Relaxed crystal structures

LaAgSi (I41md), relaxed in PBE:
{"group": "I4_1md", "cell": {"a": 4.323, "c": 15.38}, "sites": [["La", "4a", 0, 0, 0], ["Ag", "4a", 0, 0, 0.5849], ["Si", "4a", 0, 0, 0.4189]]}

SmAgSn (P63mc), relaxed in PBE:
{"group": "P6_3mc", "cell": {"a": 4.784, "c": 7.561}, "sites": [["Sm", "2a", 0, 0, 0], ["Ag", "2b", "1/3", "2/3", 0.3077], ["Sn", "2b", "1/3", "2/3", 0.7204]]}

YAgSn (P-62m), relaxed in PBE:
{"group": "P-62m", "cell": {"a": 7.423, "c": 4.503}, "sites": [["Y", "3g", 0.5722, 0, 0.5], ["Ag", "3f", 0.2462, 0, 0], ["Sn", "2c", "1/3", "2/3", 0], ["Sn", "1b", 0, 0, 0.5]]}
